Relaxed structures: HfRh on amorphous SiO2

The learned potential PET-MAD made the oxide and the electrode by melting and quenching. DFT then relaxed the atoms toward forces of 0.1 eV/Å.

A periodic stack of oxide and electrode (Hf34O68Rh33Si34), relaxed in r2SCAN:
169
Lattice="10.5 0 0 0 10.5 0 0 0 26.2952" pbc="T T T"
Si 5.312 1.278 0.244
O 3.694 7.723 0.161
O 1.627 3.31 0.296
O 4.809 10.233 0.25
O 4.015 2.203 0.437
Si 2.099 7.449 0.364
O 6.28 8.082 0.43
O 1.632 5.914 0.637
O 8.751 9.141 0.615
O 8.305 3.304 0.782
Si 4.815 8.705 0.778
Si 2.743 2.707 1.273
Si 7.644 8.179 1.286
O 6.432 1.503 1.394
O 8.336 6.695 1.464
O 1.657 8.476 1.533
Si 7.797 2.218 1.907
O 2.047 1.493 2.071
O 8.903 1.067 2.245
O 3.229 3.821 2.345
O 4.618 8.708 2.399
O 7.182 8.568 2.804
Si 8.6 6.196 2.95
Si 1.465 8.865 3.108
O 10.425 9.444 3.121
O 7.444 2.929 3.335
O 9.469 4.807 3.274
Si 9.635 0.315 3.499
Si 5.731 8.875 3.554
Si 1.839 1.216 3.658
O 2.296 10.134 3.77
Si 3.528 3.657 3.929
O 7.251 6.063 3.869
O 9.652 7.066 3.89
O 1.955 7.5 3.871
O 5.954 10.41 4.032
O 0.276 1.318 4.078
O 4.999 3.063 4.154
O 2.578 2.424 4.469
O 3.436 5.173 4.534
Si 10.069 5.627 4.579
O 8.564 0.008 4.675
Si 6.507 2.966 4.657
Si 2.344 6.323 4.938
O 5.306 8.051 4.891
O 1.023 5.343 5.08
Si 7.046 0.157 5.212
Si 7.405 5.683 5.437
O 6.827 1.705 5.64
O 6.752 4.241 5.627
O 9.025 5.53 5.87
O 2.578 7 6.354
O 6.76 9.549 6.372
O 6.789 6.755 6.484
Si 5.69 8.231 6.549
Rh 10.491 10.009 7.291
Hf 2.008 8.004 7.965
Hf 9.835 5.681 8.202
Hf 8.994 1.632 8.28
Rh 3.516 2.354 8.336
Rh 0.587 3.365 8.32
Hf 6.513 5.912 8.505
Rh 4.618 8.001 8.678
Rh 7.183 10.285 8.724
Hf 1.36 0.869 8.992
Rh 8.166 3.858 9.233
Hf 4.467 0.086 9.406
Hf 9.516 9.088 9.383
Hf 5.692 2.925 9.548
Hf 2.82 4.657 9.572
Rh 0.878 6.631 10.005
Rh 8.376 6.644 10.121
Rh 2.264 9.261 10.241
Hf 6.454 8.416 10.512
Rh 5.274 5.709 10.671
Hf 0.002 3.411 10.822
Rh 2.594 2.439 10.922
Hf 7.807 0.987 11.093
Rh 10.423 0.531 11.268
Hf 3.273 7.104 11.423
Hf 7.513 4.366 11.748
Rh 5.404 1.424 11.975
Hf 0.418 8.415 12.073
Hf 3.054 0.185 12.255
Rh 1.801 4.974 12.261
Rh 8.311 8.892 12.302
Rh 9.622 6.044 12.398
Hf 4.277 3.713 12.525
Rh 9.154 2.701 13.079
Hf 6.003 6.654 13.309
Hf 6.111 9.781 13.511
Rh 1.183 1.397 13.581
Rh 3.668 8.466 13.609
Hf 9.217 0.283 14.11
Rh 1.031 7.092 14.203
Hf 0.122 4.53 14.348
Hf 6.868 2.362 14.36
Rh 7.831 4.976 14.35
Rh 2.614 3.346 14.692
Hf 8.894 7.61 14.659
Hf 3.215 5.923 14.796
Hf 1.503 9.661 14.865
Rh 5.243 4.272 15.015
Hf 3.974 1.149 15.225
Rh 6.563 6.975 15.88
Rh 6.861 9.95 16.029
Rh 9.051 3.109 16.125
Hf 4.337 8.595 16.064
Hf 0.898 1.912 16.255
Rh 9.832 9.764 16.558
Rh 9.233 5.972 16.727
Rh 1.094 4.564 16.798
Hf 1.062 7.243 16.845
Rh 5.914 2.15 16.896
Hf 6.987 4.644 16.982
Hf 3.64 3.682 17.116
Rh 2.468 10.282 17.08
Rh 3.585 6.324 17.291
Hf 8.263 1.145 17.403
Hf 8.099 8.169 17.693
Hf 4.971 0.144 18.339
Rh 5.505 8.119 18.264
O 3.392 0.42 19.531
Si 4.921 8.565 20.502
O 7.813 0.658 20.574
O 9.761 9.205 20.58
O 2.962 2.617 20.794
O 4.672 4.698 20.785
O 5.586 10.172 20.84
Si 2.83 0.99 20.909
O 1.338 0.4 21.116
O 5.588 2.318 21.131
O 5.666 7.218 21.2
Si 6.407 0.971 21.406
Si 8.536 9.944 21.411
Si 4.292 3.266 21.467
O 3.698 8.711 21.663
Si 0.313 9.84 21.709
Si 5.159 5.846 21.842
O 7.511 8.875 22.063
O 3.639 0.681 22.312
O 9.583 0.12 22.483
O 0.869 8.722 22.734
O 6.336 5.111 22.759
O 3.861 6.061 22.838
O 7.026 1.088 22.923
O 3.949 3.483 23.049
Si 3.893 9.697 22.95
Si 6.787 8.627 23.522
O 5.395 9.498 23.584
Si 3.672 4.844 23.914
O 6.314 7.199 24.055
O 2.782 9.606 24.152
Si 6.332 5.614 24.328
Si 1.277 8.998 24.287
Si 7.406 1.648 24.4
O 8.236 3.038 24.388
O 8.053 8.925 24.471
O 2.204 4.854 24.588
O 4.92 5.061 24.966
O 0.081 9.84 25.025
O 5.97 1.738 25.14
O 1.392 7.697 25.22
O 8.374 0.757 25.349
O 7.559 5.253 25.319
Si 9.006 9.785 25.428
Si 8.602 4.036 25.63
O 10.135 4.605 25.576
Si 1.237 4.704 25.896

A periodic stack of oxide and electrode (Hf34O68Rh33Si34), relaxed in r2SCAN:
169
Lattice="10.5 0 0 0 10.5 0 0 0 27.1061" pbc="T T T"
O 1.563 6.799 0.139
O 2.966 4.589 0.824
O 5.61 9.563 0.782
Si 7.045 8.852 0.909
Si 4.532 0.181 1.216
O 10.177 8.39 1.184
Si 0.689 7.158 1.432
O 8.107 9.929 1.474
O 10.384 5.804 1.832
O 3.264 9.825 1.797
O 10.443 0.426 2.011
O 1.998 2.253 1.993
O 6.864 7.63 2.006
Si 9.551 9.579 2.09
Si 2.733 3.721 2.206
O 5.202 1.218 2.264
O 10.138 3.094 2.589
O 1.696 7.724 2.59
Si 0.585 1.759 2.661
O 4.295 7.517 2.671
Si 3.048 8.564 2.79
Si 0.092 4.63 2.935
O 4.087 3.419 3.05
O 1.708 4.555 3.17
Si 5.78 7.872 3.172
Si 4.964 2.138 3.567
O 9.293 8.972 3.588
O 5.87 9.471 3.69
O 0.826 1.277 4.213
O 9.731 5.117 4.18
O 6.325 2.691 4.265
O 3.035 9.189 4.281
O 4.164 1.19 4.648
O 6.088 7.373 4.727
Si 9.12 8.772 5.181
Si 6.168 8.959 5.226
Si 3.594 10.324 5.274
O 7.448 4.799 5.511
Si 8.926 5.523 5.497
Si 7.147 3.152 5.61
O 9.078 7.178 5.61
Si 0.758 0.566 5.653
O 8.698 2.583 5.719
O 7.654 9.343 5.73
O 10.29 9.746 5.794
O 4.862 9.522 6.131
O 2.275 0.175 6.159
O 9.754 4.789 6.729
O 0.324 1.705 6.764
O 6.408 2.493 6.891
Si 9.554 2.923 7.114
Hf 4.435 8.473 8.362
Hf 6.892 1.521 8.635
Rh 2.159 6.547 8.564
Hf 10.109 5.489 8.742
Hf 0.854 1.233 8.893
Hf 4.343 5.33 8.97
Rh 1.484 3.809 9.103
Rh 9.131 2.966 9.362
Hf 8.252 8.334 9.39
Rh 6.332 6.675 9.684
Rh 3.318 10.394 9.651
Rh 6.248 3.743 9.782
Rh 9.21 0.172 9.899
Hf 1.321 8.598 9.941
Rh 6.09 9.535 10.024
Hf 3.469 2.576 10.126
Rh 3.755 7.537 10.738
Rh 9.855 7.003 11.049
Rh 5.472 1.418 11.127
Hf 8.169 5.034 11.125
Hf 2.099 5.441 11.086
Rh 1.221 0.237 11.523
Hf 0.493 2.726 11.637
Hf 7.882 1.971 11.686
Hf 5.079 4.462 12.018
Hf 6.185 7.566 12.217
Hf 9.27 9.591 12.262
Hf 3.72 9.877 12.264
Rh 3.107 2.223 12.696
Rh 6.688 10.042 12.665
Rh 0.012 4.878 12.855
Hf 1.198 7.725 12.872
Rh 3.604 6.614 13.402
Rh 7.651 3.875 13.522
Hf 5.627 1.54 13.94
Hf 8.975 6.516 14.022
Hf 1.006 0.762 14.2
Rh 8.635 1.055 14.236
Hf 2.245 4.053 14.289
Rh 6.471 6.221 14.461
Rh 4.841 3.984 14.633
Rh 5.002 8.69 14.672
Rh 10.185 8.965 14.781
Hf 9.829 3.408 15.039
Hf 7.5 8.958 15.11
Rh 3.516 0.53 15.187
Rh 1.049 6.295 15.284
Hf 2.46 8.664 15.408
Hf 4.116 6.113 15.959
Hf 6.989 3.733 16.139
Rh 1.414 2.436 16.409
Rh 6.293 0.736 16.454
Rh 8.996 5.757 16.614
Hf 4.07 2.514 16.745
Hf 9.206 0.589 16.759
Rh 1.174 10.245 16.921
Hf 10.321 7.935 17.234
Hf 4.969 9.074 17.218
Rh 6.303 6.647 17.314
Hf 0.943 4.775 17.501
Rh 7.793 8.973 17.629
Rh 9.097 3.057 17.697
Rh 2.485 7.34 17.654
Rh 5.433 3.975 18.466
Hf 6.861 1.613 18.75
Hf 7.725 5.091 18.786
Hf 4.408 6.38 19.099
O 0.543 4.19 19.92
O 2.906 3.151 20.234
O 6.627 0.534 20.438
Si 4.54 3.235 20.52
Si 1.442 3.011 20.808
O 0.896 1.489 20.894
O 0.586 9.192 20.919
O 4.726 6.843 20.963
Si 8.128 6.168 21.25
O 4.663 1.861 21.418
Si 0.3 5.037 21.405
O 0.875 6.556 21.435
O 8.957 7.61 21.396
Si 0.785 0.099 21.75
O 4.92 4.322 21.691
Si 5.734 0.716 21.777
Si 0.005 7.907 21.759
O 9.264 5.059 21.85
Si 5.293 5.838 22.097
O 1.219 3.922 22.165
O 6.886 6.106 22.322
O 4.808 9.95 22.295
O 9.905 0.162 22.648
O 2.152 10.397 22.601
O 6.695 1.173 23.028
Si 3.516 9.845 23.291
O 0.078 8.31 23.362
O 4.541 6.037 23.502
Si 9.629 9.556 23.841
O 3.318 8.339 23.895
O 8.158 8.886 24.054
O 0.324 2.483 24.226
O 3.797 0.289 24.562
Si 6.771 1.347 24.633
Si 4.26 7.185 24.57
O 5.674 7.934 24.887
O 8.239 1.942 25.069
Si 9.828 1.607 25.234
O 5.49 2.21 25.178
Si 6.97 8.849 25.167
O 9.986 10.47 25.157
O 2.788 2.529 25.415
O 6.576 10.406 25.359
Si 4.044 1.528 25.538
Si 1.256 3.025 25.49
O 1.439 4.615 25.788
O 3.599 6.352 25.833
O 0.187 2.234 26.53
O 7.535 8.296 26.592
Si 2.442 5.56 26.675
O 4.04 1.026 27.066

A periodic stack of oxide and electrode (Hf34O68Rh33Si34), relaxed in r2SCAN:
169
Lattice="10.5 0 0 0 10.5 0 0 0 27.0624" pbc="T T T"
Si 3.178 5.767 0.009
Si 1.595 10.001 0.062
O 1.023 8.523 0.247
O 0.758 2.568 0.311
O 1.636 5.942 0.498
Si 0.449 7.046 0.473
Si 4.068 3.204 1.149
O 3.966 4.84 1.1
O 1.588 0.349 1.447
O 6.481 8.639 1.356
Si 1.359 1.945 1.702
O 5.465 2.622 1.713
O 10.093 7.129 1.823
O 2.795 2.643 1.997
O 7.141 0.499 2.408
Si 6.98 9.384 2.713
Si 6.291 1.83 2.849
O 0.308 2.136 2.922
O 8.409 8.693 3.199
Si 9.589 7.545 3.283
O 7.251 2.93 3.555
O 5.753 9.271 3.796
O 5.214 1.315 3.94
O 8.999 6.168 3.903
O 0.431 7.833 4.204
Si 0.073 2.438 4.505
O 0.163 4.076 4.659
Si 5.029 10.404 4.739
O 4.403 4.518 4.79
O 3.403 10.377 5.016
O 9.072 2.074 5.104
Si 7.712 3.039 5.108
Si 9.578 5.215 5.063
O 1.255 1.618 5.254
O 2.397 6.208 5.425
O 8.249 4.489 5.607
Si 1.113 7.228 5.578
Si 3.909 5.73 5.817
Si 2.616 1.014 5.902
O 6.311 2.925 5.974
Si 4.757 3.413 5.968
O 3.684 2.234 6.114
O 10.322 6.248 6.149
O 4.918 6.921 6.116
O 5.813 10.426 6.128
O 1.462 8.389 6.579
O 4.257 4.575 7.117
O 2.298 0.51 7.417
Si 6.327 10.397 7.707
Hf 5.715 7.245 7.96
Rh 8.415 0.948 8.186
Hf 9.381 6.672 8.264
Rh 10.075 3.875 8.413
Hf 1.96 9.063 8.394
Rh 7.805 8.695 8.647
Hf 2.971 1.654 9.096
Rh 4.748 9.349 9.136
Hf 7.622 3.367 9.155
Rh 5.491 1.676 9.268
Hf 4.378 4.555 9.363
Rh 3.48 6.952 9.483
Rh 10.265 9.514 9.575
Rh 7.254 5.894 9.792
Hf 10.234 1.765 9.941
Rh 0.847 6.746 9.88
Rh 1.877 3.865 9.997
Hf 7.535 0.304 10.417
Hf 9.912 4.784 10.783
Rh 1.729 0.56 11.06
Hf 5.394 7.296 11.211
Hf 8.863 7.889 11.156
Hf 4.279 10.439 11.382
Hf 1.6 8.483 11.701
Hf 5.757 2.745 11.805
Rh 8.471 2.71 11.886
Hf 2.578 5.341 12.028
Rh 3.196 2.636 12.175
Rh 9.721 10.478 12.151
Rh 6.782 9.386 12.318
Hf 7.697 5.231 12.772
Rh 0.128 6.337 12.784
Hf 0.558 2.648 12.935
Rh 5.067 5.162 12.902
Rh 4.165 8.545 13.227
Rh 5.02 0.792 13.759
Hf 7.812 0.742 13.899
Hf 2.349 0.283 13.999
Hf 10.058 8.755 14.093
Rh 6.703 3.042 14.309
Hf 6.673 7.991 14.376
Rh 9.401 3.814 14.524
Rh 1.925 8.093 14.548
Hf 4.001 3.14 14.701
Rh 10.271 0.872 14.9
Hf 3.931 6.401 15.005
Rh 8.78 6.587 14.982
Hf 0.858 5.578 15.256
Hf 6.641 5.148 15.882
Rh 8.399 9.496 15.971
Hf 4.444 9.26 16.232
Rh 6.05 1.098 16.397
Rh 3.251 1.179 16.352
Hf 1.004 2.525 16.471
Hf 8.257 2.507 16.608
Hf 1.225 9.724 16.753
Rh 3.234 4.426 16.863
Rh 6.504 7.641 16.988
Rh 9.614 4.874 17.131
Rh 2.35 7.27 17.159
Hf 9.379 7.448 17.344
Rh 9.703 0.718 17.64
Hf 5.404 3.004 18.126
Hf 4.577 6.321 18.132
Hf 7.157 10.116 18.074
Rh 7.108 4.889 18.238
Hf 1.27 5.252 18.384
Si 9.881 1.498 19.765
O 5.964 2.471 19.965
O 0.06 3.071 20.013
O 0.425 0.534 20.684
O 8.489 1.678 20.695
O 1 5.435 20.699
O 0.643 8.252 20.665
Si 6.917 1.766 21.047
O 6.331 0.201 21.124
Si 0.26 3.99 21.288
Si 1.079 6.924 21.499
Si 0.516 9.677 21.522
O 9.474 4.51 22.149
O 2.573 7.159 22.095
O 4.496 8.993 22.187
O 9.618 9.556 22.324
O 1.205 3.223 22.358
O 6.774 2.426 22.544
O 1.854 9.632 22.494
Si 5.773 9.952 22.466
O 0.001 6.811 22.701
Si 3.054 8.562 22.809
O 7.05 9.117 23.053
Si 9.834 5.509 23.396
O 5.25 0.595 23.512
Si 8.574 9.481 23.525
Si 5.916 2.048 23.864
Si 1.045 3.326 23.971
O 4.888 3.251 24.195
O 8.534 0.414 24.265
O 0.54 4.841 24.263
O 8.565 5.893 24.311
O 3.251 8.31 24.403
O 2.411 2.853 24.629
O 9.085 8.416 24.616
O 10.454 2.398 24.699
O 6.697 1.861 25.277
Si 3.727 3.473 25.288
Si 8.72 7.08 25.424
O 3.405 5.024 25.638
Si 7.893 0.866 25.683
Si 3.837 8.559 25.894
O 5.398 8.911 25.882
O 0.677 0.297 26.062
Si 10.49 1.761 26.183
O 9.957 6.642 26.344
O 7.419 7.351 26.332
O 7.555 10.049 26.541
O 8.941 1.664 26.609
O 3.095 9.829 26.561
O 4 2.686 26.673
Si 6.694 8.724 26.816
O 3.733 7.262 26.863

A periodic stack of oxide and electrode (Hf34O68Rh33Si34), relaxed in r2SCAN:
169
Lattice="10.5 0 0 0 10.5 0 0 0 26.6075" pbc="T T T"
Si 1.596 2.074 0.036
O 3.632 8.518 0.214
Si 7.55 3.791 0.276
O 6.249 4.746 0.336
O 0.19 2.535 0.713
Si 4.756 5.164 0.804
O 8.868 4.515 0.865
O 8.524 8.802 0.883
O 2.701 1.847 1.17
O 7.325 2.46 1.155
O 0.877 5.018 1.361
Si 10.222 3.888 1.481
O 4.713 6.562 1.644
O 4.14 3.997 1.723
Si 3.647 7.792 1.685
O 2.179 7.221 2.022
O 5.109 1.565 2.112
Si 3.783 2.494 2.184
O 10.058 7.1 2.301
Si 9.293 8.523 2.267
Si 0.951 6.27 2.398
Si 6.599 2.038 2.527
O 10.376 9.673 2.576
O 3.997 8.884 2.821
O 10.007 3.6 3.071
O 7.526 0.934 3.273
O 8.137 8.649 3.405
O 6.418 3.294 3.569
O 3.22 2.587 3.694
O 7.521 6.097 3.725
O 1.472 0.723 3.822
O 1.099 5.558 3.86
Si 0.348 10.096 4.074
Si 7.278 7.632 4.282
Si 4.543 9.161 4.313
Si 0.219 4.28 4.377
O 5.05 0.19 4.504
O 5.773 8.111 4.53
Si 2.13 1.92 4.689
O 9.651 0.371 4.843
Si 8.19 0.939 4.77
O 0.703 8.841 4.996
O 1.094 3.128 5.103
Si 6.758 3.24 5.161
Si 8.102 5.647 5.215
O 8.193 2.484 5.272
O 9.552 4.948 5.326
O 3.476 9.036 5.53
O 8.014 7.221 5.728
O 7.212 0.173 5.835
O 6.936 4.694 5.823
Si 5.683 0.724 5.915
O 5.648 2.349 5.933
O 2.744 1.194 5.998
Si 3.106 10.211 6.723
Hf 0.556 8.37 6.964
O 4.785 0.137 7.128
Rh 8.757 8.12 7.923
Hf 4.019 7.322 8.249
Hf 9.779 5.515 8.571
Rh 1.649 6.603 8.56
Rh 2.151 9.474 8.605
Rh 8.21 3.145 8.723
Rh 7.142 6.108 8.733
Hf 9.393 0.475 9.018
Hf 1.945 1.506 9.376
Hf 5.878 3.83 9.438
Hf 4.579 10.417 9.383
Rh 6.866 0.986 9.835
Rh 0.186 3.277 9.775
Hf 6.971 8.62 9.876
Hf 2.719 4.613 10.097
Hf 10.057 8.22 10.191
Rh 4.896 6.427 10.367
Rh 4.128 2.208 10.701
Rh 0.391 5.909 10.961
Hf 2.623 7.891 11.014
Rh 1.082 10.274 11.077
Hf 8.392 2.779 11.244
Hf 7.908 5.938 11.167
Rh 8.916 0.033 11.546
Rh 5.122 9.093 11.722
Rh 5.892 4.285 11.997
Hf 0.95 2.698 12.163
Hf 6.154 0.929 12.409
Rh 2.902 5.634 12.443
Hf 3.156 0.339 12.486
Rh 9.638 4.476 12.831
Hf 7.91 8.55 12.803
Hf 5.145 6.907 13.131
Hf 3.852 3.304 13.298
Hf 0.334 6.843 13.503
Rh 2.65 8.464 13.627
Rh 9.301 1.774 13.699
Rh 7.568 6.125 13.811
Hf 0.352 10.039 13.796
Hf 7.118 3.439 14.186
Rh 1.698 1.892 14.586
Rh 5.322 9.475 14.602
Rh 1.808 5.037 14.741
Hf 7.902 0.081 15.007
Rh 5.083 1.807 15.064
Rh 9.251 8.183 15.129
Rh 5.05 5.058 15.168
Hf 10.131 3.678 15.34
Hf 3.237 7.058 15.713
Hf 2.971 10.445 15.786
Hf 6.685 7.651 15.854
Rh 8.146 5.113 16.259
Rh 1.168 8.557 16.421
Hf 2.661 3.453 16.466
Rh 7.875 2.217 16.594
Hf 0.364 6.086 16.912
Hf 0.087 1.152 17.001
Hf 5.84 0.212 17.183
Hf 5.795 3.679 17.231
Rh 8.321 9.969 17.404
Rh 8.814 7.301 17.711
Rh 3.998 1.79 17.799
Rh 1.899 0.051 18.245
Rh 0.84 3.51 18.271
Hf 8.818 3.843 18.315
Hf 10.416 8.921 18.734
O 6.565 4.338 19.029
Si 3.717 2.449 19.979
O 7.991 3.039 20.527
O 2.534 3.665 20.461
Si 6.446 3.793 20.537
O 5.145 2.895 20.841
O 2.73 1.364 20.935
O 0.097 2.663 21.001
O 10.425 8.836 21.077
O 8.993 0.662 21.338
Si 1.713 2.571 21.366
Si 9.092 2.285 21.471
O 8.658 6.64 21.513
O 6.537 5.025 21.603
Si 9.715 7.676 22.118
Si 9.824 10.068 22.146
Si 7.445 6.034 22.458
O 8.959 8.916 22.902
O 1.679 2.625 22.982
O 8.706 2.675 22.98
O 0.251 6.991 23.147
O 6.672 7.306 23.104
O 0.327 0.232 23.224
O 8.181 5.22 23.637
O 2.442 4.907 23.793
Si 8.818 3.819 24.121
Si 1.47 3.67 24.163
O 4.989 9.192 24.34
O 10.398 4.03 24.385
O 3.342 7.252 24.427
Si 6.332 8.215 24.403
Si 0.454 7.401 24.731
O 1.209 8.839 24.776
Si 0.568 10.315 24.808
Si 2.76 5.884 25.027
O 7.453 9.128 25.059
O 7.941 3.336 25.378
O 9.517 7.571 25.437
Si 4.276 8.146 25.387
O 2.046 3.209 25.595
O 1.286 6.321 25.576
O 5.679 7.282 25.59
O 9.658 10.248 25.582
O 1.485 0.777 25.683
Si 8.779 8.937 25.916
O 3.752 5.328 26.148

A periodic stack of oxide and electrode (Hf34O68Rh33Si34), relaxed in r2SCAN:
169
Lattice="10.5 0 0 0 10.5 0 0 0 27.2521" pbc="T T T"
O 5.032 4.561 0.085
Si 10.452 6.087 0.144
O 0.477 1.847 0.498
O 6.562 9.96 0.525
Si 10.042 3.191 0.595
O 4.019 8.057 0.649
O 0.137 9.746 0.841
O 0.127 4.655 0.894
O 10.073 7.192 1.266
Si 4.99 5.27 1.511
O 6.262 6.366 1.633
O 8.904 2.985 1.757
O 3.504 5.852 1.803
Si 0.313 8.495 1.86
Si 3.328 7.468 1.975
Si 6.856 10.38 2.033
O 1.843 8.058 2.134
O 8.418 0.216 2.316
O 5.96 1.238 2.372
O 5.567 4.49 2.86
O 6.488 9.153 3.02
Si 6.705 5.678 3.074
Si 8.806 3.55 3.276
O 8.163 5.04 3.286
O 4.171 7.846 3.292
O 10.126 8.96 3.262
Si 9.442 10.398 3.546
O 0.102 1.03 3.732
Si 5.179 1.399 3.764
O 10.312 3.619 3.896
Si 5.59 8.186 3.955
O 4.337 0.058 4.095
O 7.907 2.574 4.238
O 6.471 6.808 4.22
O 4.256 2.611 4.311
Si 0.292 2.305 4.735
O 8.583 10.482 4.92
O 6.242 1.035 5.065
O 1.788 2.444 5.257
O 5.384 8.791 5.447
Si 8.006 1.424 5.454
Si 3.346 2.419 5.682
Si 5.028 10.388 5.657
O 9.675 2.176 5.955
O 3.728 0.893 6.296
O 3.696 3.464 6.835
O 7.704 1.366 7.079
Hf 8.284 6.672 7.065
O 5.609 10.377 7.243
Rh 0.127 5.728 7.465
Hf 9.233 3.59 7.611
Si 7.083 0.096 8.101
Rh 6.836 4.892 8.187
Hf 3.996 0.568 8.463
Hf 3.98 4.22 8.688
Rh 7.998 8.528 8.81
Rh 2.795 6.816 9.036
Hf 5.603 7.278 8.955
Hf 0.178 7.78 9.041
Rh 1.722 9.85 8.986
Hf 9.776 0.334 9.441
Rh 1.998 2.163 9.434
Hf 6.839 2.648 9.678
Hf 1.008 4.766 9.774
Rh 9.522 2.966 10.05
Hf 8.31 5.795 10.148
Rh 4.229 9.179 10.254
Hf 6.824 10.153 10.715
Rh 5.91 4.726 10.968
Hf 3.926 1.673 11.243
Rh 9.406 8.574 11.185
Rh 2.948 3.987 11.409
Hf 3.752 6.61 11.353
Hf 1.804 9.496 11.44
Rh 6.371 7.553 11.468
Hf 0.842 1.994 11.759
Rh 9.013 0.711 11.985
Rh 6.259 1.826 12.23
Hf 8.294 3.55 12.437
Rh 0.331 4.473 12.372
Hf 0.373 6.964 12.674
Hf 4.787 9.73 13.029
Rh 2.531 0.661 13.371
Hf 5.181 3.974 13.406
Rh 7.39 5.782 13.387
Hf 7.914 8.427 13.438
Rh 2.804 5.604 13.475
Rh 2.512 8.3 13.739
Hf 0.031 10.159 14.089
Rh 10.01 2.374 14.188
Hf 7.52 0.944 14.308
Hf 2.106 3.236 14.393
Hf 5.063 6.916 14.407
Rh 4.717 1.557 15.015
Hf 9.628 4.937 15.007
Rh 10.061 7.543 15.107
Rh 7.143 3.381 15.269
Rh 6.026 9.264 15.366
Rh 4.206 4.373 15.81
Hf 2.143 6.349 15.915
Hf 3.421 9.568 15.937
Rh 1.47 1.04 15.995
Rh 8.606 9.874 16.135
Hf 7.572 7.035 16.395
Rh 1.073 3.973 16.643
Hf 9.541 1.827 16.656
Rh 4.904 6.866 16.874
Hf 6.278 1.032 17.034
Hf 0.502 9.117 17.059
Hf 3.388 2.346 17.24
Rh 8.676 4.201 17.476
Rh 2.598 7.971 17.842
Hf 6.021 4.301 17.886
Hf 10.342 6.236 18.049
Rh 8.768 8.268 18.26
Rh 5.177 2.035 18.967
Si 9.116 3.512 19.541
O 6.028 4.999 19.736
O 0.62 6.415 19.836
O 10.458 2.755 20.157
O 8.208 3.881 20.868
Si 6.891 4.85 21.078
O 1.263 0.624 21.423
Si 0.885 6.763 21.37
Si 0.253 1.932 21.527
O 7.44 6.303 21.542
O 1.425 8.326 21.548
O 8.458 8.71 21.621
O 9.304 1.135 21.731
O 1.891 5.587 21.911
O 10.009 6.627 22.213
O 5.964 4.216 22.253
Si 8.508 7.211 22.325
Si 1.178 9.745 22.318
Si 8.831 10.165 22.309
O 0.898 3.08 22.565
O 3.443 3.635 22.93
Si 1.957 4.319 22.932
O 7.398 10.497 22.966
O 10.209 9.724 23.068
Si 5.018 3.468 23.313
O 5.519 1.899 23.41
O 2.181 9.935 23.574
O 8.155 7.13 23.914
Si 6.797 1.085 23.981
O 8.02 2.098 24.388
O 1.703 5.098 24.381
O 1.178 7.844 24.737
O 5.209 4.096 24.786
Si 1.652 9.406 25.013
Si 1.924 6.462 25.243
O 6.507 0.257 25.342
O 3.495 6.846 25.458
Si 8.064 6.867 25.506
O 0.596 10.453 25.681
O 5.407 8.523 25.79
O 6.923 5.751 25.858
Si 8.267 2.295 25.974
O 2.903 9.368 26.026
Si 6.076 4.384 26.103
O 7.88 8.375 26.13
O 9.397 6.233 26.184
O 9.44 3.339 26.339
Si 3.947 8.168 26.298
Si 6.648 9.428 26.26
O 6.927 3.047 26.519
O 8.838 0.891 26.663
O 1.417 6.302 26.771
Si 10.395 0.466 27.054
